Relaxed structures from a DFT study of Te on O's site at the I2 stacking fault on (0001) in ZnO (P63mc)

They can include metastable forms and reference structures, such as a clean host or a free molecule. Learned potentials proposed many of the starting structures, and made any amorphous part.

A guest at one site (O119TeZn120), relaxed in r2SCAN:
240
Lattice="9.7068 -5.6042 0 0 11.2085 0 -1.6178 -0.934 26.0828" pbc="T T T"
O 4.853 -2.801 1.945
O 6.472 0 1.949
O 4.856 2.803 1.945
O 0.001 5.602 1.945
O 3.237 5.604 1.949
O 8.094 -2.802 1.961
O 0.002 0.001 1.968
O 3.235 -0.003 1.96
O 1.615 2.802 1.96
O 8.088 2.805 1.961
O 6.473 5.601 1.961
O 1.621 8.41 1.961
Zn 6.468 -3.733 2.566
Zn 1.619 -0.934 2.593
Zn 4.859 -0.937 2.576
Zn 8.091 -0.928 2.576
Zn 0.001 1.868 2.593
Zn 3.241 1.871 2.567
Zn 6.467 1.866 2.576
Zn 1.618 4.676 2.576
Zn 4.85 4.667 2.576
Zn 8.091 4.671 2.592
Zn 0.001 7.467 2.566
Zn 3.242 7.47 2.576
O 6.463 -3.73 4.536
O 4.865 -0.94 4.547
O 8.092 -0.922 4.547
O 3.247 1.874 4.537
O 6.462 1.863 4.547
O 1.619 4.682 4.547
O 4.845 4.664 4.547
O 0.002 7.461 4.536
O 3.248 7.468 4.547
O 1.619 -0.933 4.573
O 0.002 1.868 4.573
O 8.091 4.671 4.572
Zn 4.854 -2.801 5.193
Zn 8.072 -2.79 5.153
Zn 0.002 0 5.198
Zn 3.256 0.01 5.154
Zn 6.473 0 5.19
Zn 1.638 2.814 5.154
Zn 4.857 2.803 5.194
Zn 8.09 2.781 5.153
Zn 0.002 5.603 5.193
Zn 3.237 5.605 5.19
Zn 6.454 5.615 5.153
Zn 1.62 8.385 5.154
O 8.053 -2.783 7.123
O 3.272 0.023 7.123
O 1.657 2.822 7.123
O 8.093 2.761 7.122
O 6.438 5.627 7.122
O 1.617 8.365 7.122
O 4.848 -2.798 7.165
O 0.001 0.001 7.201
O 6.473 0.001 7.161
O 4.862 2.806 7.166
O 0.002 5.597 7.165
O 3.237 5.605 7.161
Zn 1.686 -0.972 7.671
Zn 0.002 1.946 7.671
Zn 8.024 4.632 7.67
Zn 6.467 -3.732 7.803
Zn 4.86 -0.932 7.8
Zn 8.087 -0.93 7.799
Zn 3.243 1.872 7.804
Zn 6.472 1.864 7.799
Zn 1.623 4.674 7.799
Zn 4.85 4.673 7.799
Zn 0.001 7.466 7.804
Zn 3.238 7.468 7.799
O 1.702 -0.982 9.637
O 0.001 1.965 9.637
O 8.007 4.623 9.637
O 6.479 -3.739 9.78
O 4.858 -0.936 9.77
O 8.091 -0.93 9.77
Zn 0.001 0.001 9.846
O 3.23 1.865 9.781
O 6.469 1.867 9.769
O 1.618 4.675 9.77
O 4.852 4.668 9.77
O 0.001 7.481 9.781
O 3.241 7.472 9.77
Zn 4.855 -2.802 10.404
Zn 8.097 -2.802 10.418
Zn 3.233 -0.005 10.418
Zn 6.473 0.001 10.392
Zn 1.612 2.802 10.418
Zn 4.854 2.803 10.404
Zn 8.087 2.809 10.418
Zn 0.001 5.605 10.404
Zn 3.237 5.605 10.392
Zn 6.476 5.599 10.418
Zn 1.622 8.413 10.418
Te 0 0 12.349
O 4.811 -2.777 12.39
O 8 -2.683 12.405
O 3.383 0.018 12.405
O 6.471 0 12.37
O 8.031 2.666 12.405
O 4.896 2.827 12.39
O 1.707 2.921 12.405
O 0 5.555 12.39
O 3.235 5.605 12.369
O 6.324 5.622 12.405
O 1.676 8.27 12.405
Zn 3.19 -1.841 13.029
Zn 0 3.683 13.029
Zn 6.518 3.763 13.029
Zn 6.371 -1.808 13.053
Zn 8.088 0.818 13.053
Zn 4.955 0.992 13.053
Zn 3.336 3.796 13.053
Zn 1.619 6.422 13.053
Zn 4.752 6.596 13.053
Zn 7.703 -4.447 13.209
Zn 2.004 1.157 13.209
Zn 0 8.894 13.209
O 3.214 -1.856 15.019
O 6.431 -1.852 15.037
O 8.094 0.892 15.037
O 4.886 0.96 15.037
O -0.001 3.712 15.019
O 6.492 3.748 15.018
O 3.274 3.752 15.037
O 1.611 6.496 15.037
O 4.819 6.564 15.037
O 8 -4.619 15.156
O 1.706 0.985 15.156
O -0.001 9.238 15.156
Zn 8.081 -0.979 15.664
Zn 1.599 -0.924 15.66
Zn 4.818 -0.906 15.664
Zn -0.001 1.847 15.659
Zn 6.513 1.884 15.664
Zn 1.624 4.626 15.664
Zn 4.888 4.699 15.664
Zn 8.106 4.681 15.659
Zn 3.193 7.488 15.664
Zn 6.379 -3.684 15.754
Zn 3.326 1.921 15.754
Zn -0.001 7.367 15.754
O 1.614 -0.933 17.644
O 4.844 -0.925 17.641
O 8.085 -0.946 17.64
O -0.001 1.865 17.644
O 6.482 1.871 17.64
O 1.62 4.658 17.641
O 4.861 4.679 17.64
O 8.09 4.671 17.643
O 3.222 7.475 17.64
O 6.444 -3.721 17.706
O 3.261 1.883 17.706
O -0.001 7.441 17.706
Zn 8.084 -4.668 18.262
Zn 3.227 -1.864 18.272
Zn 6.459 -1.847 18.293
Zn 1.621 0.936 18.262
Zn 4.877 0.933 18.293
Zn 8.075 0.913 18.293
Zn -0.001 3.728 18.272
Zn 6.477 3.74 18.271
Zn 3.246 3.758 18.293
Zn 1.63 6.518 18.293
Zn 4.828 6.537 18.293
Zn -0.001 9.335 18.262
O 8.087 -4.67 20.241
O 3.235 -1.869 20.246
O 1.618 0.935 20.242
O -0.001 3.736 20.246
O 6.471 3.736 20.245
O -0.001 9.339 20.241
O 6.468 -1.862 20.262
O 4.86 0.933 20.262
O 8.084 0.928 20.262
O 3.238 3.743 20.262
O 1.622 6.533 20.262
O 4.846 6.537 20.262
Zn 6.472 -3.737 20.867
Zn 1.614 -0.933 20.865
Zn 4.847 -0.934 20.883
Zn 8.091 -0.939 20.885
Zn -0.001 1.864 20.865
Zn 3.234 1.867 20.867
Zn 6.474 1.874 20.884
Zn 1.614 4.665 20.883
Zn 4.859 4.67 20.884
Zn 8.091 4.672 20.866
Zn -0.001 7.474 20.867
Zn 3.233 7.477 20.885
O 6.472 -3.738 22.843
O 1.615 -0.934 22.84
O -0.001 1.866 22.84
O 3.234 1.867 22.843
O 8.089 4.67 22.841
O -0.001 7.474 22.843
O 4.851 -0.934 22.853
O 8.09 -0.935 22.855
O 6.473 1.871 22.855
O 1.617 4.668 22.853
O 4.857 4.67 22.855
O 3.235 7.473 22.855
Zn 8.089 -4.671 23.468
Zn 3.23 -1.865 23.471
Zn 6.47 -1.872 23.469
Zn 1.616 0.933 23.466
Zn 4.853 0.936 23.469
Zn 8.091 0.935 23.473
Zn 0 3.73 23.471
Zn 3.237 3.735 23.469
Zn 6.476 3.739 23.478
Zn 1.614 6.539 23.469
Zn 4.856 6.539 23.473
Zn -0.001 9.341 23.468
O 8.09 -4.672 25.442
O 3.233 -1.865 25.443
O 6.471 -1.871 25.441
O 1.616 0.933 25.441
O 4.856 0.935 25.441
O 8.09 0.936 25.446
O 0.001 3.732 25.443
O 3.238 3.738 25.441
O 6.475 3.738 25.45
O 1.615 6.539 25.441
O 4.856 6.538 25.446
O -0.001 9.342 25.442
Zn 6.475 -3.737 26.07
Zn -1.615 -0.933 26.076
Zn 1.616 -0.934 26.069
Zn 4.854 -0.934 26.061
Zn 8.089 -0.936 26.057
Zn -0.001 1.866 26.069
Zn 3.236 1.868 26.057
Zn 6.471 1.869 26.07
Zn 1.619 4.67 26.061
Zn 4.855 4.669 26.07
Zn 0.001 7.475 26.07
Zn 3.235 7.473 26.057

A guest at one site (O119TeZn120), relaxed in r2SCAN:
240
Lattice="9.7068 -5.6042 0 0 11.2085 0 -1.6178 -0.934 26.0828" pbc="T T T"
O 4.855 -2.799 1.967
O 8.093 -2.804 1.967
O 0.002 0.001 1.97
O 3.237 0.002 1.969
O 6.47 0 1.963
O 1.62 2.802 1.969
O 4.852 2.801 1.962
O 8.088 2.802 1.967
O 0.004 5.604 1.967
O 3.236 5.603 1.963
O 6.471 5.603 1.967
O 1.619 8.41 1.967
Zn 6.473 -3.736 2.586
Zn 1.62 -0.933 2.594
Zn 4.856 -0.933 2.593
Zn 8.089 -0.933 2.583
Zn 0.002 1.869 2.594
Zn 3.238 1.869 2.594
Zn 6.47 1.868 2.585
Zn 1.62 4.671 2.593
Zn 4.853 4.669 2.585
Zn 8.089 4.67 2.591
Zn 0.001 7.473 2.586
Zn 3.237 7.472 2.583
O 6.473 -3.736 4.556
O 1.619 -0.935 4.567
O 4.858 -0.935 4.566
O 8.091 -0.934 4.554
O 0 1.87 4.567
O 3.238 1.87 4.567
O 6.47 1.868 4.556
O 1.619 4.675 4.566
O 4.853 4.669 4.556
O 8.086 4.669 4.565
O 0.001 7.474 4.556
O 3.237 7.474 4.554
Zn 4.855 -2.808 5.183
Zn 8.084 -2.798 5.185
Zn -0.002 -0.001 5.182
Zn 3.24 -0.001 5.183
Zn 6.479 0.003 5.184
Zn 1.619 2.806 5.183
Zn 4.86 2.806 5.187
Zn 8.089 2.796 5.182
Zn -0.005 5.609 5.183
Zn 3.242 5.609 5.183
Zn 6.466 5.607 5.182
Zn 1.619 8.4 5.185
O 4.856 -2.816 7.153
O 8.079 -2.795 7.157
O -0.007 -0.004 7.158
O 3.243 -0.003 7.158
O 6.486 0.006 7.154
O 1.618 2.811 7.158
O 4.864 2.809 7.158
O 8.087 2.788 7.153
O -0.012 5.614 7.153
O 3.248 5.614 7.153
O 6.457 5.61 7.153
O 1.618 8.395 7.157
Zn 4.876 -0.946 7.749
Zn 1.618 4.697 7.748
Zn 8.067 4.658 7.748
Zn 6.473 -3.738 7.802
Zn 1.618 -0.944 7.758
Zn 8.093 -0.933 7.803
Zn -0.009 1.874 7.758
Zn 3.245 1.874 7.759
Zn 6.471 1.866 7.803
Zn 4.851 4.672 7.803
Zn -0.002 7.475 7.802
Zn 3.238 7.476 7.803
O 4.906 -0.964 9.715
O 1.618 -0.937 9.733
O -0.003 1.871 9.733
O 3.239 1.871 9.733
O 8.036 4.64 9.714
O 1.618 4.732 9.714
O 6.485 -3.746 9.775
O 8.105 -0.939 9.776
O 6.458 1.858 9.776
O 4.838 4.665 9.776
O -0.002 7.49 9.775
O 3.239 7.49 9.776
Zn -0.052 -0.029 10.265
Zn 3.288 -0.029 10.265
Zn 1.618 2.863 10.265
Zn 4.869 -2.806 10.407
Zn 8.099 -2.807 10.417
Zn 6.483 -0.01 10.407
Zn 4.844 2.797 10.417
Zn 8.075 2.799 10.407
Zn 0.004 5.62 10.407
Zn 3.232 5.62 10.407
Zn 6.46 5.594 10.407
Zn 1.618 8.418 10.417
O -0.075 -0.043 12.237
O 3.31 -0.043 12.237
O 1.618 2.889 12.237
O 4.864 -2.8 12.383
O 8.1 -2.808 12.401
O 6.475 -0.01 12.383
O 4.842 2.796 12.401
O 8.079 2.804 12.383
O 0.007 5.613 12.383
O 3.229 5.613 12.383
O 6.468 5.595 12.383
O 1.618 8.42 12.4
Zn 1.617 0.935 12.479
Zn 8.094 -4.681 13.026
Zn 3.243 -1.858 13.026
Zn 6.478 -1.872 13.03
Zn 4.849 0.923 13.026
Zn 8.089 0.934 13
Zn 0.012 3.739 13.026
Zn 3.223 3.739 13.026
Zn 6.464 3.733 13.03
Zn 1.618 6.547 13.03
Zn 4.854 6.539 13
Zn -0.008 9.351 13.026
O 7.943 -4.661 15.014
O 3.301 -1.999 15.014
O 6.436 -1.847 15.017
Te 1.618 0.934 14.962
O 4.999 0.943 15.014
O 8.089 0.934 14.977
O 6.507 3.757 15.017
O -0.081 3.858 15.014
O 3.317 3.858 15.014
O 1.618 6.497 15.017
O 4.853 6.538 14.977
O -0.065 9.209 15.014
Zn 6.372 -3.689 15.667
Zn 4.812 -0.91 15.656
Zn 7.999 -0.872 15.667
Zn 6.571 1.915 15.667
Zn 1.618 4.622 15.656
Zn 4.944 4.733 15.667
Zn 8.131 4.694 15.655
Zn -0.009 7.363 15.667
Zn 3.245 7.363 15.667
Zn 1.618 -1.387 15.81
Zn -0.392 2.094 15.81
Zn 3.628 2.094 15.81
O 6.454 -3.729 17.645
O 4.852 -0.933 17.641
O 8.075 -0.923 17.646
O 6.489 1.875 17.645
O 1.618 4.668 17.641
O 4.868 4.682 17.646
O 8.091 4.671 17.641
O -0.002 7.454 17.645
O 3.239 7.454 17.645
O 1.618 -1.023 17.748
O -0.077 1.912 17.748
O 3.313 1.913 17.748
Zn 1.618 0.934 18.172
Zn 8.043 -4.692 18.321
Zn 3.278 -1.897 18.321
Zn 6.469 -1.867 18.28
Zn 4.9 0.913 18.321
Zn 8.089 0.934 18.298
Zn 6.474 3.738 18.28
Zn -0.004 3.787 18.321
Zn 3.24 3.787 18.321
Zn 1.618 6.535 18.28
Zn 4.854 6.538 18.298
Zn -0.041 9.311 18.321
O 1.619 0.934 20.185
O 8.074 -4.679 20.285
O 3.252 -1.878 20.285
O 6.473 -1.869 20.254
O 4.87 0.926 20.286
O 8.09 0.934 20.266
O 6.471 3.736 20.254
O 0 3.754 20.286
O 3.237 3.754 20.286
O 1.619 6.54 20.255
O 4.855 6.538 20.266
O -0.014 9.331 20.285
Zn 1.619 -0.921 20.847
Zn 0.012 1.861 20.847
Zn 3.225 1.861 20.847
Zn 6.466 -3.729 20.9
Zn 4.863 -0.939 20.907
Zn 8.081 -0.932 20.899
Zn 6.478 1.875 20.899
Zn 1.619 4.68 20.907
Zn 4.864 4.672 20.899
Zn 8.082 4.665 20.907
Zn 0.004 7.464 20.9
Zn 3.233 7.463 20.899
O 1.619 -0.93 22.831
O 0.004 1.866 22.831
O 3.233 1.866 22.831
O 6.47 -3.733 22.869
O 4.856 -0.935 22.874
O 8.086 -0.933 22.868
O 6.475 1.872 22.868
O 1.619 4.672 22.874
O 4.859 4.671 22.868
O 8.089 4.669 22.874
O 0.003 7.469 22.869
O 3.235 7.469 22.868
Zn 8.098 -4.665 23.476
Zn 3.228 -1.865 23.474
Zn 6.472 -1.868 23.497
Zn 1.618 0.934 23.467
Zn 4.847 0.94 23.474
Zn 8.09 0.934 23.492
Zn 0 3.726 23.474
Zn 3.238 3.727 23.474
Zn 6.474 3.737 23.498
Zn 1.619 6.538 23.497
Zn 4.855 6.538 23.492
Zn 0.01 9.344 23.476
O 3.233 -1.866 25.449
O 1.618 0.934 25.442
O 4.852 0.936 25.448
O 0.001 3.732 25.449
O 3.237 3.733 25.448
O 8.094 -4.669 25.451
O 6.473 -1.868 25.465
O 8.09 0.934 25.462
O 6.473 3.737 25.466
O 1.619 6.539 25.465
O 4.855 6.539 25.462
O 0.004 9.343 25.451
Zn 3.238 -3.731 26.079
Zn 6.476 -3.739 26.079
Zn -1.613 -0.932 26.078
Zn 1.619 -0.931 26.079
Zn 4.851 -0.932 26.072
Zn 0.004 1.867 26.079
Zn 3.234 1.866 26.073
Zn 6.469 1.866 26.079
Zn -1.612 4.669 26.079
Zn 1.619 4.666 26.072
Zn 4.851 4.669 26.079
Zn 0.001 7.477 26.079

A guest at one site (O119TeZn120), relaxed in r2SCAN:
240
Lattice="9.7068 -5.6042 0 0 11.2085 0 -1.6178 -0.934 26.0828" pbc="T T T"
O 4.853 -2.818 1.942
O 8.079 -2.795 1.941
O -0.008 -0.006 1.928
O 6.482 -0.006 1.928
O 8.102 2.81 1.941
O -0.012 5.609 1.942
O 3.237 5.613 1.928
O 6.486 5.608 1.941
O 1.621 8.391 1.941
O 3.237 -0.005 1.961
O 1.616 2.803 1.961
O 4.858 2.803 1.96
Zn 1.6 -0.948 2.545
Zn 4.874 -0.948 2.545
Zn -0.019 1.857 2.545
Zn 6.493 1.857 2.545
Zn 1.617 4.692 2.545
Zn 4.856 4.692 2.545
Zn 6.473 -3.737 2.585
Zn 8.089 -0.935 2.59
Zn 3.237 1.867 2.573
Zn 8.091 4.67 2.591
Zn 0.001 7.471 2.585
Zn 3.237 7.47 2.59
O 1.581 -0.956 4.514
O 4.892 -0.956 4.514
O -0.037 1.846 4.514
O 6.51 1.846 4.513
O 1.618 4.714 4.514
O 4.854 4.714 4.513
O 6.472 -3.736 4.556
O 8.089 -0.934 4.563
O 3.236 1.868 4.571
O 8.09 4.67 4.563
O 0.001 7.472 4.556
O 3.236 7.472 4.563
Zn 3.236 -0.072 5.05
Zn 1.556 2.838 5.049
Zn 4.916 2.838 5.049
Zn 4.856 -2.808 5.193
Zn 8.084 -2.801 5.193
Zn 0.002 0.001 5.204
Zn 6.47 0.001 5.204
Zn 8.095 2.803 5.193
Zn -0.003 5.609 5.193
Zn 3.236 5.602 5.204
Zn 6.475 5.608 5.193
Zn 1.616 8.401 5.193
O 3.235 -0.089 7.011
O 1.54 2.847 7.011
O 4.931 2.848 7.011
O 4.846 -2.815 7.165
O 8.081 -2.788 7.165
O 0.032 0.019 7.184
O 6.439 0.019 7.184
Zn 3.236 1.869 7.247
O 8.097 2.816 7.165
O -0.016 5.605 7.165
O 3.235 5.568 7.184
O 6.487 5.605 7.165
O 1.625 8.394 7.165
Zn 6.471 -3.736 7.785
Zn 1.648 -0.941 7.809
Zn 4.823 -0.941 7.809
Zn 8.066 -0.92 7.795
Zn 0.008 1.899 7.809
Zn 6.463 1.899 7.809
Zn 1.596 4.648 7.809
Zn 4.875 4.649 7.809
Zn 8.111 4.684 7.795
Zn 3.235 7.447 7.795
Zn 0 7.473 7.785
Te 3.233 1.869 9.749
O 6.47 -3.735 9.758
O 1.574 -1.074 9.791
O 4.894 -1.074 9.791
O 8.032 -0.901 9.776
O -0.144 1.903 9.791
O 6.613 1.903 9.791
O 8.143 4.703 9.776
O 1.516 4.778 9.791
O 4.953 4.778 9.791
O 3.234 7.409 9.776
O -0.001 7.473 9.758
Zn 4.848 -2.923 10.437
Zn 7.984 -2.737 10.437
Zn 0.062 0.038 10.399
Zn 6.406 0.038 10.399
Zn 8.191 2.867 10.437
Zn 3.234 5.532 10.399
Zn -0.109 5.663 10.437
Zn 6.577 5.663 10.437
Zn 1.62 8.285 10.437
Zn 3.234 -0.443 10.621
Zn 1.232 3.025 10.622
Zn 5.236 3.025 10.621
O 4.844 -2.846 12.422
O 8.054 -2.773 12.422
O 0.028 0.017 12.393
O 6.441 0.017 12.393
O 8.122 2.831 12.422
O -0.043 5.62 12.422
O 3.234 5.571 12.393
O 6.512 5.62 12.422
O 1.625 8.363 12.421
O 3.234 -0.103 12.56
O 1.527 2.854 12.561
O 4.941 2.854 12.56
Zn 8.129 -4.642 13.042
Zn 6.425 -1.846 13.042
Zn 8.047 0.962 13.042
Zn 1.613 6.489 13.042
Zn 4.856 6.489 13.042
Zn 0.043 9.362 13.042
Zn 3.234 -1.979 13.149
Zn 1.633 0.944 13.062
Zn 4.836 0.944 13.062
Zn 3.235 3.717 13.062
Zn -0.098 3.792 13.15
Zn 6.566 3.792 13.149
O 8.101 -4.659 15.024
O 6.455 -1.864 15.024
O 8.076 0.945 15.025
O 1.614 6.521 15.024
O 4.857 6.521 15.025
O 0.016 9.345 15.024
O 3.235 -1.907 15.104
O 1.617 0.933 15.051
O 4.853 0.934 15.051
O 3.235 3.736 15.051
O -0.034 3.755 15.105
O 6.504 3.755 15.104
Zn 6.471 -3.737 15.645
Zn 0 7.472 15.645
Zn 1.624 -0.931 15.677
Zn 4.846 -0.931 15.677
Zn 8.048 -0.911 15.687
Zn 0.006 1.872 15.677
Zn 3.235 1.867 15.675
Zn 6.464 1.872 15.677
Zn 1.617 4.662 15.677
Zn 4.854 4.662 15.677
Zn 8.13 4.693 15.686
Zn 3.235 7.425 15.687
O 6.472 -3.738 17.624
O 1.619 -0.935 17.649
O 4.853 -0.935 17.649
O 0.001 1.867 17.649
O 3.235 1.866 17.648
O 6.471 1.867 17.649
O 1.618 4.668 17.649
O 4.854 4.667 17.649
O 0.001 7.471 17.624
O 8.078 -0.929 17.655
O 8.102 4.676 17.654
O 3.236 7.457 17.655
Zn 8.088 -4.664 18.271
Zn 3.236 -1.876 18.262
Zn 6.465 -1.876 18.271
Zn 1.618 0.932 18.273
Zn 4.853 0.932 18.271
Zn 8.092 0.941 18.269
Zn -0.006 3.738 18.262
Zn 3.236 3.734 18.271
Zn 6.479 3.739 18.262
Zn 1.61 6.534 18.271
Zn 4.862 6.535 18.269
Zn 0.007 9.333 18.271
O 8.091 -4.669 20.242
O 3.236 -1.871 20.237
O 6.47 -1.872 20.242
O 1.619 0.932 20.245
O 4.854 0.932 20.244
O 8.092 0.935 20.24
O 0 3.734 20.237
O 3.237 3.733 20.244
O 6.476 3.736 20.237
O 1.617 6.535 20.242
O 4.858 6.537 20.24
O 0.004 9.337 20.242
Zn 6.473 -3.739 20.867
Zn 1.621 -0.936 20.866
Zn 4.852 -0.936 20.864
Zn 8.09 -0.935 20.858
Zn 0.002 1.868 20.866
Zn 3.236 1.866 20.869
Zn 6.472 1.868 20.86
Zn 1.617 4.666 20.864
Zn 4.856 4.667 20.86
Zn 8.093 4.67 20.862
Zn 0.001 7.471 20.867
Zn 3.238 7.47 20.858
O 6.474 -3.74 22.837
O 1.62 -0.935 22.839
O 4.853 -0.935 22.837
O 8.093 -0.936 22.831
O 0.003 1.866 22.839
O 3.236 1.865 22.841
O 6.472 1.865 22.832
O 1.619 4.666 22.837
O 4.854 4.668 22.832
O 8.093 4.67 22.836
O 0.001 7.472 22.837
O 3.239 7.472 22.831
Zn 6.473 3.734 23.45
Zn 8.092 -4.671 23.462
Zn 3.236 -1.872 23.461
Zn 6.474 -1.87 23.451
Zn 1.619 0.932 23.468
Zn 4.856 0.933 23.461
Zn 8.09 0.932 23.455
Zn 0 3.734 23.461
Zn 3.239 3.734 23.461
Zn 1.621 6.537 23.451
Zn 4.854 6.536 23.455
Zn 0.003 9.339 23.462
O 8.091 -4.669 25.436
O 3.235 -1.872 25.435
O 6.475 -1.871 25.421
O 1.62 0.932 25.443
O 4.856 0.935 25.435
O 8.091 0.932 25.426
O -0.001 3.733 25.435
O 3.241 3.733 25.435
O 6.471 3.733 25.42
O 1.62 6.539 25.421
O 4.855 6.536 25.426
O 0.005 9.337 25.436
Zn 4.86 -0.938 26.041
Zn 1.62 4.673 26.041
Zn 8.086 4.666 26.042
Zn 6.468 -3.734 26.053
Zn 1.62 -0.937 26.064
Zn 8.085 -0.933 26.054
Zn 0.001 1.867 26.064
Zn 3.239 1.867 26.063
Zn 6.478 1.87 26.053
Zn 4.862 4.671 26.053
Zn 0.003 7.464 26.053
Zn 3.237 7.464 26.054
